Relaxed structures from a DFT study of P on In's site near the interface of Al2O3 on In-terminated InP(001)

They can include metastable forms and reference structures, such as a clean host or a free molecule. Learned potentials proposed many of the starting structures, and made any amorphous part.

A periodic cell (Al116H4In111O196P97, charge -2), relaxed in HSE06:
524
Lattice="11.8136 11.8136 0 -11.8136 11.8136 0 0.3338 0.4991 31.6408" pbc="T T T"
In -5.382 5.701 0.024
In -5.378 17.515 0.011
In -2.827 3.054 0.147
O -3.967 10.816 0.085
O 7.865 10.814 0.103
In -11.303 11.948 0.075
In 0.497 11.941 0.074
In 2.757 3.31 0.227
In -0.323 6.313 0.178
In -2.835 14.87 0.154
In 2.735 15.126 0.231
In -0.327 18.119 0.17
In 6.071 11.841 0.433
In -5.755 11.851 0.412
In -2.91 9.226 0.877
In 8.917 9.219 0.897
In -8.881 9.101 0.988
In 2.93 9.1 0.99
P 4.517 4.745 1.562
P 4.508 16.555 1.565
P -1.527 4.65 1.695
P -4.406 13.583 1.699
P 7.416 13.585 1.701
P -1.532 16.464 1.698
P 1.543 1.714 1.819
P 1.359 7.425 1.848
P -4.5 7.482 1.772
P 7.316 7.476 1.77
P 1.529 13.524 1.82
P 1.358 19.238 1.84
P -1.196 10.768 1.854
P 10.633 10.766 1.858
P -7.265 10.642 2.039
P 4.545 10.639 2.045
In 5.898 15.082 3.149
In 0.011 3.202 3.182
In 3.063 6.08 3.217
In -2.854 12.121 3.207
In 8.967 12.118 3.204
In 0.003 15.014 3.188
In -5.914 15.083 3.15
In 3.058 17.895 3.22
In -2.964 6.098 3.255
In 0.035 9.12 3.314
In -2.967 17.906 3.26
In 0.041 20.927 3.32
In -5.836 8.996 3.363
In 5.976 8.987 3.359
In -8.84 12.147 3.385
In 2.966 12.15 3.383
P -1.446 1.781 4.737
P -4.435 4.649 4.732
P 1.543 4.631 4.679
P -1.458 7.594 4.714
P -4.321 10.578 4.686
P 7.496 10.569 4.674
P -7.282 13.599 4.744
P -1.453 13.595 4.746
P 4.527 13.597 4.741
P 1.534 16.446 4.682
P -4.436 16.458 4.741
P -1.459 19.401 4.716
P -7.395 7.596 4.776
P 4.421 7.591 4.777
P -10.267 10.57 4.79
P 1.542 10.571 4.788
In 0.026 0.264 6.194
In -2.928 3.213 6.219
In 3.001 3.203 6.218
In -5.871 6.139 6.225
In 0.072 6.136 6.158
In 5.94 6.134 6.232
In -2.891 9.103 6.205
In 8.917 9.096 6.204
In 5.991 12.037 6.159
In -5.819 12.051 6.179
In 0.024 12.078 6.199
In -2.932 15.026 6.236
In 2.996 15.017 6.215
In 0.065 17.946 6.172
In -8.811 9.112 6.271
In 3.003 9.111 6.264
P 1.52 1.724 7.674
P -1.418 4.688 7.656
P 4.463 4.671 7.702
P -4.39 7.643 7.67
P 1.51 7.616 7.677
P 7.421 7.636 7.677
P -7.309 10.603 7.684
P -1.435 10.59 7.679
P 4.512 10.591 7.68
P 10.378 10.585 7.668
P -4.382 13.524 7.7
P 1.52 13.536 7.678
P 7.427 13.518 7.665
P -1.426 16.501 7.677
P 4.463 16.488 7.69
P 1.505 19.431 7.683
In -2.888 6.173 9.133
In 0.039 9.106 9.149
In 3.016 12.067 9.149
In 5.956 15.002 9.138
In 0.044 3.207 9.153
In 2.988 6.154 9.163
In -5.851 9.118 9.175
In 5.953 9.098 9.184
In -8.814 12.069 9.16
In -2.9 12.057 9.185
In 8.898 12.053 9.151
In -5.861 15.012 9.172
In 0.042 15.015 9.165
In -2.899 17.985 9.159
In 2.997 17.972 9.161
In 0.029 20.92 9.153
P -1.446 1.73 10.607
P -4.369 4.68 10.576
P 1.498 4.707 10.633
P -7.329 7.619 10.622
P -1.421 7.63 10.628
P 4.481 7.591 10.646
P -10.32 10.598 10.608
P 1.521 10.589 10.6
P 7.437 10.58 10.636
P -7.348 13.551 10.634
P 4.479 13.555 10.623
P -4.378 16.508 10.624
P 1.51 16.515 10.625
P -1.426 19.447 10.643
P -4.382 10.588 10.653
P -1.422 13.539 10.65
In -2.899 3.235 12.082
In 2.988 3.236 12.092
In -5.821 6.139 12.09
In -2.896 9.098 12.115
In 2.953 9.067 12.061
In 8.907 9.101 12.128
In -5.854 12.095 12.127
In 0.071 12.057 12.127
In 5.977 12.093 12.096
In 11.808 12.053 12.109
In -2.893 15.053 12.118
In 3.012 15.064 12.088
In 0.056 17.981 12.147
In 2.966 20.91 12.058
In 5.963 6.124 12.166
In 0.029 6.162 12.153
P 1.413 1.835 13.509
P -7.383 10.576 13.477
P 4.458 10.55 13.454
P 4.496 4.605 13.638
P -1.459 4.686 13.623
P -4.321 7.564 13.568
P 7.47 7.6 13.608
P 1.497 7.655 13.627
P -1.423 10.572 13.57
P 10.365 10.568 13.608
P -4.365 13.595 13.573
P 1.536 13.608 13.55
P 7.45 13.598 13.555
P -1.411 16.502 13.616
P 4.494 16.521 13.574
P 1.515 19.483 13.601
In -8.933 12.091 14.831
In -5.771 9.174 14.911
In 3.02 12.05 14.9
In 2.992 6.121 15.029
In 5.973 9.171 14.955
In -2.889 12.087 15.042
In 8.907 12.112 15.046
In -0.029 3.215 15.149
In -0.074 9.059 15.135
In 0.046 15.022 15.119
In 5.942 15.028 15.062
In 3.067 18.063 15.056
In -2.898 6.121 15.182
In -5.829 14.943 15.199
In -2.833 17.977 15.168
In -0.037 20.842 15.156
P -4.623 10.868 16.337
P 4.592 7.583 16.427
P 1.395 10.762 16.383
P 7.276 10.762 16.449
P 4.693 13.239 16.411
P 1.412 22.553 16.385
P -7.283 7.783 16.476
P -7.365 13.251 16.452
P 1.715 16.453 16.498
P 1.473 4.763 16.566
P -1.392 13.538 16.571
P 10.372 13.479 16.639
P -4.308 16.415 16.631
P 7.376 16.447 16.655
P -1.282 19.282 16.721
P -1.432 7.553 16.767
In 2.935 9.103 17.426
In 8.825 9.092 17.488
In -3.18 9.258 17.539
In -8.338 9.859 17.57
In 3.082 14.642 17.627
In -8.884 14.823 17.624
In -5.603 6.543 17.916
In -5.47 18.233 17.92
In 0.324 0.42 18.147
In 0.235 12.322 18.142
In 8.791 14.811 18.136
P -6.699 11.952 18.226
In -2.749 14.979 18.249
O 1.6 19.79 18.31
In 0.338 6.222 18.446
O 1.459 7.951 18.363
In 6.063 12.12 18.445
In 1.257 17.845 18.548
O 7.276 8.109 18.557
O -4.647 8.194 18.611
O 1.447 2.047 18.766
O 1.513 13.837 18.787
H -1.895 16.267 19.024
O 7.752 13.213 19.143
O -7.45 15.113 19.11
O -3.513 13.411 19.188
O 4.382 15.128 19.169
H -2.255 4.041 19.283
O 2.697 10.112 19.301
O 8.618 10.201 19.333
O -3.273 10.221 19.436
O -9.301 10.27 19.435
O 3.362 5.972 19.646
O -7.619 12.41 19.624
Al 1.298 9.01 19.742
O 4.322 12.477 19.747
O 3.23 17.76 19.723
Al 1.301 20.768 19.696
O 5.639 10.242 19.805
O 0.646 4.597 19.883
Al 7.136 9.269 19.888
O -5.768 17.614 19.927
O 5.944 17.686 19.93
Al 4.572 4.799 19.96
Al -4.807 9.318 19.995
O -0.402 9.347 20.025
O 0.755 16.378 19.978
Al 4.53 16.625 20.014
O -0.41 21.125 20.004
O -0.307 11.781 20.059
O 11.474 11.779 20.055
Al 1.071 2.921 20.231
O -6.421 9.956 20.205
Al 10.088 10.6 20.298
Al -1.764 10.655 20.331
Al 3.975 10.827 20.313
Al 1.129 14.69 20.271
Al -7.939 10.75 20.476
O -0.155 6.932 20.614
Al -7.416 14.039 20.659
Al 4.361 14.02 20.747
O 0.03 18.787 20.771
Al -3.791 13.233 20.872
O -0.44 2.452 21.024
Al 7.937 13.215 20.953
O -5.553 13.964 21.027
O -0.405 14.258 21.029
Al 3.049 6.784 21.111
O 2.227 8.303 21.093
O 6.222 13.975 21.128
O 2.28 20.18 21.117
O 2.558 2.906 21.208
Al 3.028 18.64 21.218
O 9.494 12.248 21.338
O 2.595 14.696 21.267
Al 0.393 5.487 21.37
O -4.629 8.167 21.404
O 7.131 8.202 21.358
O -2.256 12.228 21.393
Al 0.43 17.289 21.441
Al -5.652 6.705 21.522
Al 6.169 6.681 21.498
Al -0.873 8.34 21.509
O -7.086 15.786 21.538
Al -0.848 20.134 21.517
O 4.727 15.817 21.591
O -2.275 21.348 21.614
O -2.247 9.553 21.655
Al 11.333 12.569 21.749
O -3.29 14.881 21.734
O 8.497 14.857 21.699
Al -0.457 12.57 21.789
O 3.157 10.623 21.981
Al -1.595 3.242 22.141
O 2.067 5.63 22.102
O 4.506 6.885 22.111
O -8.725 10.652 22.11
O -4.489 11.949 22.089
O 7.275 11.94 22.141
Al -5.106 15.444 22.066
Al 6.663 15.463 22.125
O -7.54 12.91 22.19
Al -1.57 15.042 22.15
O 2.105 17.437 22.206
O 4.507 18.682 22.157
O 4.258 12.943 22.343
O -0.932 4.877 22.39
O -0.912 16.671 22.422
O -10.629 12.725 22.54
O -4.924 17.221 22.515
O 6.886 17.23 22.532
Al 3.025 4.055 22.551
Al 2.134 9.232 22.618
O 1.217 12.687 22.552
Al 3.043 15.854 22.618
O -1.996 19.178 22.634
O -1.969 7.377 22.656
Al -3.367 8.547 22.689
O 0.323 9.027 22.698
Al -5.86 12.847 22.708
Al -3.381 20.358 22.665
O 0.288 20.872 22.718
Al 2.088 21.06 22.669
Al 5.928 12.861 22.811
Al -2.877 11.489 23.004
Al 8.924 11.491 22.998
Al 2.832 12.108 22.995
Al -8.99 12.2 22.956
O 10.814 11.464 23.216
O -0.971 11.458 23.269
O -0.901 2.336 23.491
O -0.866 14.105 23.477
O -5.371 14.446 23.503
Al -1.603 5.999 23.647
O 6.466 14.463 23.573
Al -1.603 17.814 23.64
O 1.56 3.717 23.742
O 4.1 4.731 23.83
O 2.858 8.074 23.775
O 1.579 15.501 23.784
O 2.829 19.881 23.805
Al 0.943 2.048 23.931
Al 3.779 6.536 23.923
O -3.318 9.962 23.874
O 8.496 9.955 23.854
O 4.118 16.527 23.892
O -4.246 7.679 24.044
O 7.55 7.678 24.014
Al -0.062 10.192 23.995
Al 0.984 13.82 23.958
Al 3.764 18.339 23.976
Al -0.094 22.029 24.012
Al -4.612 5.984 24.229
O 1.769 10.298 24.243
O -3.033 12.899 24.156
O 8.779 12.892 24.166
Al -4.594 17.784 24.203
O 1.701 22.096 24.321
O -2.92 5.166 24.445
O -2.918 16.982 24.444
O -5.717 12.22 24.528
O 2.759 13.011 24.546
O -9.034 13.08 24.493
O -0.139 6.331 24.608
O 6.106 12.226 24.593
O -0.146 18.149 24.613
Al -4.549 13.532 24.741
Al 7.282 13.528 24.798
Al 1.14 5.078 24.86
O 5.241 6.792 24.873
Al 1.131 16.885 24.872
O 5.247 18.622 24.888
Al -1.575 13.424 25.098
Al 10.231 13.444 25.111
Al 2.37 8.931 25.244
Al -3.685 8.937 25.296
Al 8.13 8.935 25.282
Al 2.339 20.74 25.277
O 0.21 1.407 25.406
O 2.581 5.914 25.379
O -0.845 9.536 25.428
O 0.214 13.234 25.432
Al -6.84 16.433 25.372
Al 4.993 16.389 25.411
O -5.086 16.56 25.386
O 6.739 16.569 25.42
O 2.567 17.725 25.403
O -0.881 21.36 25.439
O 6.314 9.548 25.59
O -5.504 9.554 25.601
O -2.406 7.57 25.77
O -2.427 19.383 25.761
Al -3.352 4.119 25.911
Al -0.49 7.74 25.879
Al -3.365 15.918 25.896
Al -0.505 19.557 25.886
O -1.661 3.306 26.01
Al 5.369 8.134 26.043
Al -5.78 11.247 26.013
Al -8.156 13.238 26.027
O -1.674 15.106 25.999
Al -6.453 8.146 26.058
Al 6.048 11.229 26.065
Al 3.658 13.205 26.063
O -7.264 14.82 26.112
O 4.566 14.783 26.146
O -4.066 14.285 26.206
O 7.773 14.298 26.244
O 0.997 4.268 26.448
O 1.215 8.286 26.38
O 3.696 8.723 26.364
O 1.189 20.089 26.417
O 3.679 20.53 26.386
O -2.121 12.261 26.497
O 9.691 12.274 26.511
O 0.983 16.081 26.464
O -7.279 11.842 26.707
O 4.543 11.817 26.753
O -3.258 9.703 26.901
O 8.544 9.713 26.893
Al -1.581 10.501 26.881
Al 10.222 10.508 26.893
Al 0.719 0.961 26.987
O 4.46 5.339 27.027
Al 0.72 12.776 27.008
O 4.458 17.133 27.04
Al 2.58 5.077 27.132
Al 2.572 16.881 27.148
Al -0.431 3.578 27.248
O -0.752 6.522 27.214
Al -2.515 6.632 27.249
O 0.216 11.163 27.249
Al -0.451 15.381 27.246
O -0.775 18.333 27.212
Al -2.538 18.442 27.24
O 6.515 7.449 27.259
O -5.302 7.453 27.272
O 2.361 13.237 27.312
O -9.456 13.252 27.276
O 0.212 22.981 27.252
O -4.921 12.065 27.389
O 6.905 12.075 27.421
O -3.228 16.851 27.435
O -3.21 5.043 27.451
Al -3.438 13.092 27.566
Al 8.387 13.103 27.6
Al 2.567 8.073 27.748
Al 2.557 19.875 27.77
Al -7.041 15.463 27.871
Al 4.771 15.451 27.902
O -0.292 1.982 28.051
O 1.899 6.412 28.11
O -0.304 13.793 28.061
O 1.89 18.212 28.13
Al 5.51 6.325 28.28
Al -4.179 8.845 28.256
Al 7.628 8.854 28.25
Al 5.511 18.134 28.288
O 3.034 3.786 28.358
O -1.022 9.412 28.421
O 3.03 15.59 28.375
O -1.032 21.237 28.428
Al -6.46 12.175 28.501
Al 5.357 12.168 28.535
Al 0.251 6.121 28.567
O 4.116 7.545 28.561
O 6.072 9.68 28.647
O -6.963 13.89 28.6
O 4.853 13.884 28.64
Al 0.231 17.927 28.561
O 4.114 19.349 28.575
O -2.997 7.461 28.671
O -5.726 9.675 28.669
O -3.308 14.483 28.728
O -5.7 16.438 28.65
O 6.119 16.435 28.66
O -3.007 19.28 28.663
O -0.156 4.418 28.826
Al 0.381 10.358 28.777
O 8.516 14.491 28.764
O -0.182 16.226 28.826
Al 0.381 22.172 28.778
O 1.973 9.519 28.855
Al -8.779 13.732 28.909
Al 3.034 13.726 28.941
Al -3.977 16.057 28.905
Al 7.845 16.067 28.919
O 1.969 21.329 28.868
O -2.642 12.128 29.038
O 9.189 12.135 29.056
O -8.152 11.938 29.299
O 3.663 11.938 29.337
Al -1.186 13.019 29.419
Al 10.651 13.025 29.421
Al -6.662 8.545 29.584
Al 5.147 8.551 29.576
Al -1.821 8.393 29.675
Al -1.83 20.206 29.672
O -0.353 7.097 29.822
O -3.344 9.538 29.758
O 8.458 9.541 29.753
O -0.368 18.908 29.816
O 6.078 7.082 29.95
O -0.054 11.697 29.91
O -0.038 23.514 29.913
O -5.735 7.076 29.959
Al -8.807 10.505 29.958
Al 2.999 10.498 29.964
Al -3.822 11.197 29.965
Al 8.011 11.203 29.984
O -5.405 12.046 30.004
O 6.419 12.033 30.027
O 1.725 2.137 30.133
O 1.708 13.947 30.147
Al 0.562 3.481 30.176
Al 0.54 15.288 30.174
O -3.722 4.824 30.633
O -3.727 16.627 30.621
O -0.919 2.483 30.725
O -7.664 9.378 30.716
O 4.146 9.373 30.717
O -0.941 14.291 30.724
H -7.539 14.833 30.863
H 4.251 14.844 30.861
O 1.278 4.718 31.203
O 1.255 16.529 31.201
O -1.453 8.441 31.427
O 2.098 10.839 31.427
O -9.694 10.857 31.427
O -1.459 20.252 31.424
